Relaxed structures from a DFT study of these cases:
- C on O's site with added F near the interface of amorphous SiO2 on amorphous InGaZnO4 (model 2)
- C on O's site near the interface of amorphous SiO2 on amorphous InGaZnO4 (model 2)

They can include metastable forms and reference structures, such as a clean host or a free molecule. Learned potentials proposed many of the starting structures, and made any amorphous part.

A periodic cell (CGa20In20O149Si35Zn20, charge +2), relaxed in r2SCAN:
245
Lattice="11 0 0 0 11 0 0 0 26.7144" pbc="T T T"
In 8.294 5.654 0.049
O 3.566 8.943 0.136
Zn 8.923 0.966 0.285
O 6.989 1.316 0.362
Zn 10.635 3.344 0.401
O 7.196 3.841 0.584
O 6.742 6.9 0.738
O 6.966 9.465 1.011
Ga 2.681 10.455 0.998
O 9.857 10.471 1.035
Zn 2.75 7.499 1.227
O 9.914 7.697 1.248
Zn 2.425 2.696 1.417
Zn 0.054 6.122 1.469
Zn 6.186 0.13 1.737
O 3.972 6.115 1.718
O 1.483 9.146 1.685
O 9.604 2.358 1.825
O 0.944 4.092 1.755
O 1.795 0.925 1.937
O 4.261 10.88 1.881
O 9.116 5.224 2.047
Zn 10.884 0.707 2.092
In 8.716 9.083 2.298
In 7.849 3.312 2.607
In 5.759 6.608 2.553
O 1.384 6.664 2.83
O 3.264 3.156 3.092
O 6.544 1.819 3.337
In 2.856 5.229 3.288
O 7.542 7.568 3.44
Ga 1.279 8.427 3.436
O 8.525 10.821 3.43
In 10.937 3.495 3.476
O 6.743 5.018 3.608
Ga 4.28 10.163 3.594
Ga 8.584 5.937 3.728
O 6.079 10.057 3.812
Zn 2.193 1.373 3.895
O 3.079 8.805 3.866
Zn 4.854 2.416 4.032
O 0.311 1.54 4.074
O 10.823 9.422 4.085
O 9.171 3.996 4.38
O 4.37 6.372 4.413
O 3.825 0.686 4.532
Zn 10.013 0.199 4.632
Ga 7.201 0.46 4.648
O 9.906 6.702 4.779
O 1.498 4.452 5.005
Zn 6.671 8.548 5.01
Ga 5.694 5.212 5.282
O 4.512 3.73 5.512
O 1.342 7.654 5.498
Ga 3.33 7.801 5.507
Ga 10.446 8.38 5.584
O 8.751 1.195 5.717
O 6.514 6.773 6.109
O 4.573 9.156 6.06
O 6.117 1.117 6.198
Ga 2.779 3.619 6.182
In 0.298 5.808 6.16
O 7.619 9.724 6.181
O 7.027 4.261 6.323
O 2.482 1.79 6.447
In 9.044 3.167 6.426
In 4.211 0.232 6.582
O 3.75 6.764 6.999
O 9.508 5.148 7.185
Zn 6.148 2.805 7.291
Ga 7.701 5.793 7.277
Ga 8.828 8.884 7.341
Zn 7.748 0.441 7.404
O 10.951 2.982 7.415
Zn 5.402 7.818 7.392
O 0.295 10.688 7.44
Ga 1.005 1.503 7.548
O 2.355 9.958 7.669
C 1.105 9.746 7.829
O 2.68 4.244 7.892
O 7.994 2.315 8.145
O 0.954 6.211 8.171
O 8.182 7.389 8.214
Ga 2.855 6.1 8.435
O 4.502 0.503 8.623
O 8.423 10.107 8.737
Zn 0.046 4.505 8.808
Zn 3.278 2.77 9.009
O 5.293 3.132 8.963
O 7.18 5.246 9.031
O 5.473 8.627 9.056
O 1.746 1.526 9.217
Ga 0.692 8.146 9.228
In 3.732 9.683 9.389
O 2.568 7.814 9.624
Ga 8.728 6.264 9.736
Ga 8.565 2.787 9.836
O 4.113 5.803 9.811
Ga 5.63 4.724 9.909
O 9.96 1.599 10.112
O 10.29 7.296 10.065
Zn 9.752 10.659 10.085
O 9.482 4.468 10.16
In 7.06 8.985 10.307
O 0.412 9.709 10.347
In 5.233 1.403 10.463
Ga 0.665 2.044 10.603
O 1.034 3.886 10.803
O 3.725 2.77 10.928
O 7.311 2.224 11.089
O 7.907 7.167 11.132
Ga 3.709 7.103 11.208
O 3.534 10.698 11.181
O 6.109 10.676 11.241
O 8.678 9.814 11.556
Ga 2.696 3.99 11.738
O 5.917 4.835 11.72
Zn 10.542 4.725 11.937
O 5.323 7.929 11.88
In 1.611 10.242 11.902
O 0.906 1.216 12.193
In 9.704 8.056 12.178
O 2.987 5.742 12.295
O 2.746 8.338 12.329
In 7.544 0.429 12.517
Zn 6.908 3.473 12.654
O 10.821 6.407 12.711
In 6.728 6.481 12.769
In 4.402 9.65 12.876
Zn 1.452 7.161 13.253
O 0.349 9.069 13.43
O 6.16 1.942 13.488
O 2.529 3.503 13.495
O 8.08 4.813 13.506
O 10.326 3.548 13.6
O 9.009 0.802 13.819
O 8.213 7.649 13.792
O 2.469 10.532 13.909
In 0.904 2.193 13.997
O 5.707 10.578 14.156
In 3.451 5.143 14.332
O 5.284 6.262 14.4
Si 9.156 4.179 14.571
Si 1.154 9.904 14.602
Si 5.62 1.09 14.771
O 0.169 0.14 15.029
Si 9.519 0.061 15.132
O 2.158 6.592 15.118
O 4.142 1.573 15.227
Si 8.195 8.168 15.327
O 8.944 9.583 15.311
O 8.284 3.107 15.413
O 4.052 8.287 15.615
O 9.86 5.092 15.726
Si 5.32 7.27 15.706
O 1.644 2.531 15.819
O 6.626 8.177 15.763
O 1.477 9.005 15.896
O 6.592 1.253 16.064
Si 2.555 7.829 16.117
Si 3.182 2.448 16.178
O 3.901 4.017 16.184
O 9.187 0.87 16.478
Si 7.993 1.947 16.497
O 8.916 7.321 16.479
O 5.102 6.261 16.954
Si 9.429 5.916 17.063
Si 4.675 4.786 17.454
O 3.223 1.947 17.698
O 2.641 7.512 17.68
O 5.958 3.952 17.873
O 8.261 5.163 17.894
O 8.028 2.513 18.002
O 10.611 6.223 18.122
O 0.791 0.759 18.404
Si 7.446 3.918 18.515
O 3.661 4.842 18.682
Si 2.054 1.753 18.797
O 9.9 9.756 19.237
O 1.413 3.16 19.264
Si 2.644 7.893 19.256
O 3.038 9.434 19.512
Si 10.883 0.035 19.553
Si 10.89 6.544 19.695
O 1.191 7.487 19.812
O 2.914 1.071 19.991
O 7.426 3.936 20.122
O 3.715 7.016 20.078
Si 3.799 5.415 20.202
O 9.931 1.115 20.328
O 9.725 7.412 20.425
O 0.091 5.121 20.46
Si 1.231 3.982 20.643
Si 9.313 8.968 20.576
O 0.977 10.499 20.638
Si 2.577 10.595 20.55
O 5.209 5.086 20.846
O 7.72 8.991 20.937
O 2.608 4.739 21.046
Si 6.552 4.42 21.394
O 7.74 0.485 21.845
Si 9.362 0.566 21.752
O 0.928 2.891 21.802
O 9.818 9.964 21.816
O 3.203 10.483 22.008
O 7.36 5.523 22.226
Si 7.247 9.949 22.186
O 6.132 3.161 22.322
O 5.659 9.758 22.29
O 9.965 1.504 22.922
Si 4.445 10.53 23.006
Si 0.391 2.233 23.156
O 4.99 1.003 23.379
O 9.636 4.978 23.391
O 8.864 7.385 23.396
Si 8.275 5.876 23.497
Si 5.479 2.507 23.619
O 7.852 9.706 23.69
O 1.331 1.153 23.948
O 4.117 3.287 24.127
O 0.388 3.39 24.291
O 1.012 5.911 24.278
Si 8.893 8.669 24.375
O 3.917 9.83 24.359
Si 10.789 4.864 24.48
O 3.294 7.261 24.844
O 10.34 9.2 24.807
O 6.549 2.617 24.854
O 7.535 5.579 24.88
Si 2.151 6.246 25.376
Si 4.085 8.595 25.363
O 5.673 8.345 25.499
Si 1.219 1.153 25.566
Si 3.547 3.405 25.616
O 8.229 8.187 25.81
O 2.862 4.84 25.866
O 2.389 2.294 26.11
O 10.236 4.925 26.052
O 10.794 1.629 26.211
O 1.621 10.714 26.173
Si 6.369 2.714 26.459
O 1.363 6.924 26.638
Si 6.828 8.302 26.602
O 4.746 3.01 26.686
In 0.06 8.991 26.702

A periodic cell (CGa20In20O149Si35Zn20, charge +2), relaxed in r2SCAN:
245
Lattice="11 0 0 0 11 0 0 0 26.7144" pbc="T T T"
In 0.028 9.005 0.028
In 8.431 5.767 0.061
O 3.585 9.016 0.13
Zn 9.09 1.133 0.241
O 7.055 1.432 0.177
Zn 10.805 3.5 0.549
O 7.298 3.923 0.52
O 6.741 6.882 0.751
Zn 5.941 0.142 0.945
O 6.829 9.447 0.914
O 9.786 10.516 1.015
Ga 2.617 10.478 1.065
Zn 2.733 7.511 1.155
O 9.796 7.788 1.291
Zn 2.446 2.503 1.66
O 3.988 6.211 1.703
O 1.519 9.113 1.756
O 4.296 10.972 1.804
O 9.663 2.415 1.861
O 1.106 4.042 1.969
O 1.69 0.808 2.132
O 9.116 5.307 2.079
Zn 10.753 6.519 2.326
In 8.525 9.179 2.253
Zn 10.628 0.619 2.463
In 7.929 3.426 2.542
In 5.757 6.652 2.594
O 3.55 3.236 3.009
O 1.504 6.774 3.033
In 2.863 5.168 3.143
O 6.686 1.968 3.351
O 7.505 7.626 3.475
Ga 1.694 8.553 3.533
Ga 4.637 10.211 3.479
In 0.016 3.421 3.617
O 6.788 5.047 3.626
O 8.995 10.726 3.582
Ga 8.524 5.965 3.805
O 3.573 8.71 3.776
O 6.428 10.147 3.831
Zn 4.905 2.349 4.009
Zn 2.003 0.814 4.179
O 0.201 1.516 4.285
Ga 7.436 0.641 4.417
O 9.208 4.044 4.389
O 4.464 6.213 4.424
O 10.074 6.751 4.409
O 3.927 0.589 4.48
O 1.048 9.97 4.523
O 1.574 4.505 5.014
Zn 7.021 8.669 5.196
Zn 10.079 10.957 5.215
Ga 5.788 5.141 5.316
Ga 3.787 7.679 5.467
O 4.638 3.601 5.61
O 8.677 1.274 5.691
O 1.753 7.731 5.716
In 0.337 6.07 5.9
O 5.092 8.984 6.001
Ga 2.813 3.485 6.051
O 6.712 6.753 6.135
O 6.186 1.04 6.211
O 2.409 1.681 6.282
Ga 1.367 9.5 6.3
O 8.396 9.587 6.288
In 9.059 3.203 6.372
O 7.117 4.266 6.377
In 4.386 0.075 6.507
O 0.12 10.745 6.919
O 4.027 6.628 7.036
O 9.668 5.255 7.081
Zn 6.12 2.786 7.223
Zn 7.739 0.457 7.343
Ga 7.848 5.823 7.293
O 2.826 9.879 7.282
Ga 0.918 1.382 7.394
O 10.909 2.907 7.38
Zn 5.626 7.723 7.508
O 2.79 3.971 7.825
Ga 9.001 9.077 7.932
O 8.014 2.356 8.124
O 1.145 6.025 8.115
Ga 3.062 5.739 8.268
O 8.395 7.379 8.322
O 4.497 0.632 8.614
Zn 10.972 4.423 8.612
Zn 3.327 2.394 8.856
C 10.789 9.156 8.893
O 5.392 3.155 8.967
O 7.206 5.317 9.042
O 7.969 10.295 8.983
O 1.638 1.323 9.091
O 5.383 8.616 9.112
Ga 0.832 7.508 9.21
In 3.628 9.738 9.205
Ga 8.516 2.866 9.803
O 4.093 5.747 9.815
Ga 8.737 6.257 9.838
O 2.552 7.887 9.762
Ga 5.662 4.73 9.887
O 10.98 9.958 9.873
O 9.909 1.707 10.13
O 9.502 4.489 10.124
O 10.405 7.126 10.325
Zn 9.231 10.975 10.338
In 5.386 1.473 10.395
Ga 0.675 2.006 10.487
In 6.831 8.964 10.506
O 3.662 2.597 10.81
O 1.047 3.825 10.784
O 7.337 2.183 11.107
O 3.36 10.537 11.076
Ga 3.65 7.115 11.189
O 7.872 7.154 11.206
O 5.915 10.704 11.399
Ga 2.757 3.912 11.618
O 5.908 4.766 11.715
O 8.533 9.762 11.692
In 1.487 10.11 11.717
Zn 10.596 4.687 11.92
O 5.266 7.919 11.915
O 0.805 1.082 12.056
O 2.971 5.677 12.244
In 9.594 7.959 12.347
O 2.652 8.262 12.422
In 7.356 0.318 12.741
Zn 6.947 3.414 12.665
In 6.669 6.398 12.803
O 10.743 6.313 12.893
In 4.266 9.696 12.862
Zn 1.458 6.956 13.227
O 0.201 9.193 13.19
O 2.594 3.379 13.377
O 8.088 4.757 13.507
O 6.08 1.972 13.561
O 10.351 3.501 13.598
O 2.365 10.559 13.798
O 8.942 0.783 13.853
In 0.936 2.095 13.861
O 8.11 7.572 13.872
O 5.64 10.584 14.186
In 3.458 5.013 14.279
O 5.255 6.194 14.409
Si 1.06 9.877 14.447
Si 9.185 4.138 14.573
Si 5.549 1.098 14.834
O 0.111 0.075 15.019
O 2.157 6.424 15.105
Si 9.467 0.028 15.157
O 4.057 1.499 15.279
O 8.864 9.548 15.283
O 8.318 3.062 15.426
Si 8.11 8.136 15.393
O 3.968 8.239 15.532
O 1.343 8.827 15.622
O 1.579 2.519 15.711
O 9.831 5.091 15.732
Si 5.239 7.232 15.696
O 6.539 8.148 15.815
Si 2.473 7.743 16.017
O 6.551 1.261 16.097
Si 3.084 2.421 16.174
O 3.847 3.964 16.171
O 9.131 0.806 16.518
Si 7.975 1.928 16.522
O 8.869 7.314 16.53
O 4.987 6.239 16.945
Si 9.387 5.891 17.081
Si 4.612 4.748 17.442
O 2.505 7.586 17.602
O 3.097 1.954 17.695
O 5.913 3.931 17.837
O 8.199 5.144 17.879
O 7.995 2.504 18.02
O 10.553 6.184 18.157
O 0.705 0.791 18.434
Si 7.388 3.907 18.517
O 3.613 4.805 18.677
Si 1.966 1.781 18.831
Si 2.554 7.939 19.188
O 1.355 3.203 19.281
O 9.839 9.78 19.272
O 2.968 9.473 19.465
Si 10.823 0.053 19.593
Si 10.837 6.556 19.722
O 1.118 7.531 19.78
O 2.851 1.097 20.004
O 3.642 7.049 19.963
O 7.352 3.947 20.119
Si 3.765 5.462 20.165
O 9.897 1.135 20.39
O 9.666 7.426 20.44
O 0.081 5.157 20.519
Si 2.532 10.61 20.546
Si 9.269 8.987 20.616
Si 1.22 4.011 20.677
O 0.935 10.505 20.652
O 5.211 5.246 20.78
O 2.607 4.774 21.047
O 7.679 9.042 20.977
Si 6.481 4.477 21.379
Si 9.376 0.579 21.83
O 0.96 2.88 21.806
O 7.755 0.529 21.943
O 9.8 9.965 21.859
O 3.175 10.481 21.994
O 5.916 3.235 22.245
Si 7.226 9.996 22.238
O 7.336 5.499 22.259
O 5.636 9.854 22.315
O 10.038 1.493 22.984
Si 4.399 10.602 23.013
Si 0.459 2.249 23.193
O 4.888 1.092 23.385
O 9.626 4.961 23.4
O 8.86 7.386 23.383
Si 8.274 5.871 23.515
Si 5.35 2.612 23.599
O 7.817 9.694 23.732
O 1.406 1.202 24.021
O 4.006 3.364 24.177
O 0.477 3.45 24.265
O 0.97 5.979 24.259
Si 8.885 8.658 24.381
O 3.909 9.903 24.379
Si 10.795 4.88 24.484
O 6.503 2.777 24.747
O 3.254 7.319 24.795
O 10.315 9.2 24.833
O 7.564 5.619 24.919
Si 4.046 8.631 25.344
Si 2.089 6.341 25.366
O 5.628 8.293 25.437
Si 1.251 1.236 25.643
Si 3.514 3.505 25.702
O 8.207 8.152 25.808
O 2.787 4.933 25.914
O 10.266 4.913 26.045
O 10.839 1.795 26.223
O 2.436 2.33 26.244
O 1.578 10.775 26.252
Si 6.418 2.88 26.36
Si 6.772 8.222 26.542
O 1.335 7.11 26.58
O 4.809 3.153 26.671

A periodic cell (CGa20In20O149Si35Zn20, charge +2), relaxed in r2SCAN:
245
Lattice="11 0 0 0 11 0 0 0 26.7144" pbc="T T T"
In 8.501 5.77 0.059
O 3.616 8.993 0.127
Zn 9.095 1.13 0.196
O 7.069 1.452 0.197
Zn 10.864 3.485 0.477
O 7.3 3.943 0.538
O 6.795 6.878 0.693
Zn 5.978 0.127 0.945
O 6.854 9.439 0.882
Ga 2.655 10.454 1.033
O 9.8 10.517 0.99
Zn 2.742 7.478 1.123
O 9.788 7.768 1.211
Zn 2.557 2.462 1.613
O 4.032 6.14 1.575
O 1.497 9.143 1.737
O 4.32 0.016 1.788
O 9.698 2.422 1.789
O 1.191 3.987 1.887
O 1.771 0.795 2.094
O 9.206 5.266 2.062
In 8.54 9.159 2.224
Zn 10.744 0.646 2.298
Zn 10.788 6.549 2.266
In 7.959 3.36 2.53
In 5.793 6.57 2.493
O 1.579 6.778 2.851
In 2.88 5.119 2.998
O 3.564 3.155 3.078
O 7.527 7.565 3.402
O 6.795 1.906 3.454
In 0.032 3.466 3.526
O 6.846 4.985 3.548
Ga 1.761 8.542 3.487
Ga 4.644 10.223 3.453
O 3.649 8.677 3.649
O 8.991 10.649 3.597
Ga 8.576 5.936 3.769
O 6.42 10.115 3.809
Zn 4.987 2.262 4.022
O 0.221 1.525 4.097
Zn 2.071 0.909 4.172
O 4.495 6.103 4.289
O 10.145 6.767 4.309
O 9.255 4.032 4.394
Ga 7.507 0.524 4.54
O 1.107 10.028 4.544
O 3.964 0.538 4.578
O 1.586 4.568 4.886
Zn 10.273 0.015 4.997
Zn 6.914 8.559 5.082
Ga 5.845 5.07 5.221
Ga 3.88 7.524 5.352
O 1.93 7.685 5.439
O 4.709 3.568 5.581
O 8.9 1.179 5.782
Ga 2.904 3.606 5.857
In 0.336 6.095 5.851
O 6.665 6.663 5.992
O 5.039 8.872 5.994
O 2.2 1.886 6.07
O 6.299 1.02 6.197
Ga 1.675 9.365 6.165
O 7.122 4.181 6.344
O 7.984 9.622 6.288
In 9.036 3.21 6.386
In 4.6 10.916 6.568
O 10.971 9.612 6.921
O 9.519 5.44 6.972
O 4.071 6.486 6.956
Zn 6.154 2.744 7.26
Ga 7.714 5.796 7.279
O 2.804 10.061 7.306
Zn 7.844 0.44 7.416
Ga 1.228 2.309 7.546
O 10.734 3.247 7.63
Zn 5.597 7.649 7.567
O 2.654 3.905 7.722
O 1.152 6.199 7.815
Ga 8.585 8.882 7.835
C 10.566 8.88 7.875
O 8.004 2.293 8.154
Ga 2.928 5.805 8.199
O 7.737 7.392 8.404
O 4.502 0.62 8.625
Zn 10.746 4.93 8.636
Zn 3.433 2.452 8.932
O 5.332 3.115 8.943
O 7.121 5.129 8.993
O 8.008 10.209 9.044
O 1.652 1.464 9.087
O 5.251 8.704 9.084
Ga 0.529 7.842 9.334
In 3.49 9.772 9.271
O 3.995 5.747 9.735
O 10.294 6.503 9.699
O 2.391 7.868 9.666
Ga 8.533 2.624 9.878
Ga 5.537 4.685 9.891
Ga 8.494 6.017 9.934
O 9.924 1.42 10.096
O 9.2 4.27 10.434
Zn 9.468 10.583 10.351
In 5.323 1.405 10.465
Ga 0.613 1.98 10.545
In 6.742 8.918 10.5
O 10.886 9.181 10.657
O 3.726 2.712 10.874
O 0.978 3.778 10.874
O 7.273 2.043 11.15
Ga 3.555 7.108 11.142
O 3.208 10.624 11.101
O 7.905 7.156 11.232
O 5.806 10.637 11.445
Ga 2.665 3.914 11.692
O 5.924 4.795 11.677
O 8.377 9.753 11.783
Zn 10.483 4.672 11.928
O 5.229 7.871 11.855
In 1.38 10.059 11.876
O 0.781 1.09 12.137
O 2.952 5.685 12.24
In 9.572 8.101 12.387
O 2.657 8.283 12.388
Zn 6.92 3.417 12.621
O 10.768 6.437 12.565
In 7.318 0.337 12.736
In 6.648 6.417 12.823
In 4.236 9.721 12.831
Zn 1.359 7.11 13.292
O 2.529 3.439 13.462
O 0.253 9.027 13.534
O 6.06 1.99 13.566
O 10.297 3.552 13.642
O 8.003 4.756 13.551
O 8.918 0.801 13.866
In 0.868 2.145 13.919
O 8.13 7.543 13.912
O 2.36 10.532 13.884
O 5.579 10.607 14.199
In 3.377 5.125 14.298
O 5.208 6.258 14.419
Si 9.111 4.155 14.607
Si 1.087 9.912 14.65
Si 5.505 1.123 14.833
O 0.089 0.137 15.067
O 2.085 6.577 15.126
Si 9.44 0.052 15.172
O 4.02 1.574 15.258
O 8.862 9.561 15.283
Si 8.113 8.151 15.415
O 8.287 3.074 15.48
O 3.975 8.276 15.629
O 9.774 5.146 15.724
Si 5.243 7.266 15.729
O 1.534 2.557 15.769
O 6.541 8.184 15.823
O 1.429 9.015 15.936
O 6.495 1.278 16.11
Si 2.486 7.814 16.133
Si 3.059 2.482 16.175
O 3.801 4.039 16.186
O 9.072 0.798 16.543
Si 7.921 1.924 16.549
O 8.853 7.359 16.589
O 5.039 6.254 16.971
Si 9.359 5.916 17.097
Si 4.601 4.781 17.462
O 3.116 1.987 17.69
O 2.568 7.497 17.694
O 5.88 3.931 17.865
O 8.175 5.148 17.881
O 7.952 2.496 18.05
O 10.545 6.174 18.163
O 0.719 0.79 18.419
Si 7.364 3.913 18.525
O 3.611 4.859 18.706
Si 1.977 1.787 18.811
O 1.353 3.206 19.262
Si 2.558 7.922 19.261
O 9.857 9.774 19.252
O 2.97 9.462 19.502
Si 10.831 0.056 19.575
Si 10.827 6.55 19.725
O 1.097 7.538 19.807
O 2.861 1.101 19.985
O 7.362 3.974 20.127
O 3.616 7.05 20.098
Si 3.757 5.456 20.216
O 9.891 1.132 20.365
O 9.643 7.419 20.426
O 0.079 5.151 20.52
Si 9.262 8.984 20.585
Si 2.532 10.627 20.552
Si 1.212 3.997 20.665
O 0.934 10.529 20.655
O 5.2 5.223 20.829
O 7.668 9.051 20.931
O 2.6 4.735 21.071
Si 6.496 4.479 21.394
Si 9.368 0.575 21.802
O 0.936 2.849 21.772
O 9.787 9.959 21.834
O 7.746 0.534 21.908
O 3.168 10.527 22.009
Si 7.216 10.001 22.193
O 5.974 3.213 22.254
O 7.337 5.514 22.274
O 5.625 9.859 22.284
O 10.029 1.473 22.971
Si 4.406 10.611 23.011
Si 0.455 2.225 23.165
O 4.924 1.085 23.414
O 9.649 4.962 23.364
O 8.899 7.394 23.355
Si 8.307 5.882 23.503
Si 5.389 2.606 23.603
O 7.812 9.694 23.685
O 1.416 1.181 23.983
O 0.489 3.432 24.234
O 4.044 3.374 24.158
O 0.999 5.97 24.203
Si 8.905 8.684 24.33
Si 10.824 4.873 24.437
O 3.921 9.901 24.376
O 6.528 2.787 24.764
O 3.284 7.311 24.77
O 10.329 9.248 24.784
O 7.627 5.632 24.922
Si 2.105 6.34 25.32
Si 4.069 8.623 25.328
O 5.65 8.29 25.409
Si 1.282 1.21 25.602
Si 3.528 3.507 25.672
O 8.237 8.191 25.761
O 2.781 4.924 25.879
O 10.316 4.911 26.007
O 10.87 1.761 26.193
O 2.466 2.31 26.199
O 1.612 10.753 26.218
Si 6.428 2.899 26.373
O 1.346 7.128 26.52
Si 6.809 8.225 26.496
O 4.81 3.165 26.67
In 0.041 9.005 26.689

A periodic cell (CGa20In20O149Si35Zn20, charge +2), relaxed in r2SCAN:
245
Lattice="11 0 0 0 11 0 0 0 26.7144" pbc="T T T"
In 8.51 5.745 0.057
O 3.576 8.976 0.147
Zn 9.097 1.118 0.206
O 7.07 1.442 0.213
Zn 10.894 3.456 0.479
O 7.288 3.932 0.57
O 6.802 6.851 0.674
Zn 5.973 0.101 0.931
O 6.848 9.415 0.882
O 9.776 10.502 1.016
Ga 2.62 10.427 1.061
Zn 2.732 7.471 1.168
O 9.76 7.747 1.204
O 4.035 6.11 1.549
Zn 2.617 2.387 1.662
O 4.3 0.034 1.751
O 9.723 2.391 1.802
O 1.43 9.145 1.794
O 1.231 3.923 1.883
O 9.234 5.237 2.046
O 1.763 0.757 2.152
Zn 10.806 6.536 2.223
In 8.524 9.145 2.238
Zn 10.735 0.6 2.338
In 7.983 3.321 2.549
In 5.812 6.492 2.454
O 1.586 6.753 2.83
In 2.885 5.083 2.962
O 3.637 3.151 3.077
O 7.527 7.527 3.387
Ga 4.626 10.217 3.408
O 6.845 1.874 3.5
In 0.062 3.403 3.512
Ga 1.71 8.531 3.544
O 6.884 4.964 3.57
O 3.615 8.677 3.568
Ga 8.611 5.908 3.74
O 6.41 10.11 3.74
O 9.007 10.585 3.662
Zn 5.032 2.241 4.043
O 0.215 1.477 4.138
Zn 2.047 0.804 4.262
O 4.553 6.086 4.25
O 10.156 6.761 4.295
O 9.29 3.994 4.375
O 3.977 0.525 4.553
Ga 7.518 0.461 4.589
O 1.056 9.958 4.753
O 1.619 4.513 4.856
Zn 6.829 8.519 4.991
Zn 10.292 10.972 5.064
Ga 5.874 5.088 5.245
Ga 3.865 7.502 5.248
O 1.964 7.606 5.349
O 4.745 3.571 5.603
Ga 2.931 3.568 5.84
In 0.373 6.046 5.797
O 8.912 1.135 5.854
O 4.997 8.836 5.904
O 2.238 1.849 6.076
O 6.675 6.714 6.077
O 6.277 1.082 6.2
O 7.707 9.701 6.238
In 9.074 3.194 6.382
O 7.166 4.228 6.35
Ga 1.623 9.154 6.365
In 4.627 10.899 6.529
O 9.604 5.321 6.918
O 4.039 6.423 6.872
Zn 6.121 2.823 7.244
Ga 7.834 5.842 7.246
O 10.204 9.545 7.298
O 2.905 10.014 7.277
Zn 7.786 0.569 7.476
Ga 1.254 2.248 7.547
Zn 5.469 7.606 7.495
O 10.755 3.168 7.679
O 2.676 3.858 7.712
C 0.216 8.901 7.686
Ga 8.374 9.02 7.74
O 1.185 6.166 7.75
O 7.988 2.389 8.179
Ga 2.936 5.746 8.155
O 8.447 7.355 8.301
O 4.562 0.646 8.631
Zn 10.832 4.904 8.6
Zn 3.468 2.437 8.922
O 5.37 3.185 8.969
O 7.056 5.455 8.956
O 5.39 8.717 8.987
O 7.995 10.261 9.045
O 1.68 1.411 9.093
In 3.567 9.782 9.252
Ga 0.512 7.861 9.406
O 3.982 5.781 9.701
O 2.399 7.93 9.698
O 10.502 6.38 9.845
Ga 8.554 2.651 9.899
Ga 5.572 4.787 9.858
Ga 8.606 6.112 9.89
O 9.93 1.434 10.097
O 9.129 4.323 10.429
Zn 9.479 10.6 10.358
In 5.355 1.459 10.475
Ga 0.637 1.968 10.533
In 6.739 8.964 10.552
O 10.857 9.178 10.698
O 3.696 2.678 10.868
O 0.975 3.771 10.859
Ga 3.517 7.129 11.138
O 3.225 10.586 11.095
O 7.298 2.061 11.171
O 7.941 7.214 11.196
O 5.806 10.675 11.454
Ga 2.668 3.916 11.675
O 5.93 4.826 11.654
O 5.221 7.897 11.819
O 8.374 9.798 11.791
Zn 10.499 4.74 11.87
In 1.395 10.055 11.877
O 0.79 1.085 12.131
O 2.955 5.686 12.216
In 9.573 8.145 12.418
O 2.656 8.278 12.434
Zn 6.924 3.452 12.615
O 10.729 6.455 12.66
In 7.322 0.376 12.754
In 6.659 6.439 12.792
In 4.232 9.737 12.848
Zn 1.334 7.135 13.337
O 2.531 3.455 13.45
O 0.257 9.06 13.547
O 6.052 2.025 13.562
O 10.29 3.584 13.606
O 7.99 4.79 13.556
O 8.941 0.815 13.868
In 0.852 2.178 13.898
O 8.098 7.586 13.9
O 2.371 10.552 13.889
O 5.585 10.636 14.199
In 3.378 5.146 14.28
O 5.208 6.291 14.394
Si 9.116 4.179 14.589
Si 1.099 9.94 14.661
Si 5.499 1.155 14.83
O 0.099 0.158 15.085
O 2.092 6.586 15.142
Si 9.45 0.067 15.179
O 4.011 1.593 15.25
O 8.869 9.574 15.283
Si 8.105 8.171 15.415
O 8.299 3.083 15.456
O 3.977 8.296 15.628
O 1.521 2.581 15.75
O 9.777 5.152 15.724
Si 5.242 7.282 15.719
O 6.538 8.203 15.834
O 1.438 9.031 15.94
O 6.492 1.312 16.104
Si 2.493 7.83 16.143
Si 3.043 2.501 16.162
O 3.792 4.054 16.177
O 9.063 0.81 16.545
Si 7.925 1.948 16.537
O 8.853 7.365 16.573
O 5.033 6.261 16.952
Si 9.356 5.925 17.094
Si 4.594 4.792 17.453
O 3.097 1.995 17.674
O 2.577 7.514 17.703
O 5.876 3.945 17.856
O 8.168 5.17 17.886
O 7.958 2.522 18.036
O 10.541 6.183 18.16
O 0.713 0.786 18.42
Si 7.358 3.929 18.522
O 3.61 4.868 18.702
Si 1.97 1.787 18.805
O 1.344 3.202 19.26
Si 2.559 7.924 19.274
O 9.861 9.769 19.256
O 2.971 9.462 19.525
Si 10.829 0.056 19.58
Si 10.825 6.548 19.725
O 1.096 7.534 19.812
O 2.864 1.103 19.973
O 7.347 3.966 20.125
O 3.614 7.047 20.109
Si 3.753 5.452 20.219
O 9.881 1.127 20.367
O 9.64 7.415 20.427
O 0.073 5.146 20.518
Si 9.259 8.98 20.586
Si 2.533 10.637 20.561
Si 1.204 3.989 20.665
O 0.934 10.542 20.665
O 5.192 5.212 20.839
O 7.663 9.05 20.929
O 2.594 4.727 21.068
Si 6.488 4.465 21.401
Si 9.363 0.569 21.806
O 0.936 2.837 21.772
O 9.784 9.954 21.837
O 7.741 0.528 21.915
O 3.169 10.554 22.02
Si 7.208 9.995 22.195
O 5.967 3.204 22.27
O 7.34 5.496 22.275
O 5.617 9.852 22.294
O 10.03 1.465 22.974
Si 4.403 10.605 23.03
Si 0.46 2.208 23.166
O 9.656 4.943 23.366
O 8.903 7.378 23.352
O 4.936 1.069 23.451
Si 8.314 5.865 23.502
Si 5.389 2.598 23.625
O 7.809 9.679 23.681
O 1.414 1.159 23.989
O 0.505 3.418 24.233
O 4.037 3.357 24.178
O 0.992 5.963 24.225
Si 8.903 8.67 24.325
Si 10.828 4.852 24.443
O 3.9 9.882 24.385
O 6.526 2.79 24.786
O 3.269 7.292 24.798
O 10.323 9.237 24.791
O 7.635 5.613 24.922
Si 4.044 8.611 25.349
Si 2.092 6.321 25.352
O 5.626 8.285 25.428
Si 1.274 1.187 25.609
Si 3.514 3.481 25.692
O 8.226 8.179 25.749
O 2.76 4.896 25.898
O 10.319 4.876 26.012
O 10.858 1.743 26.183
O 2.462 2.273 26.215
O 1.583 10.731 26.242
Si 6.421 2.887 26.396
Si 6.805 8.207 26.492
O 1.333 7.109 26.554
O 4.801 3.145 26.689
In 0.017 8.992 26.702
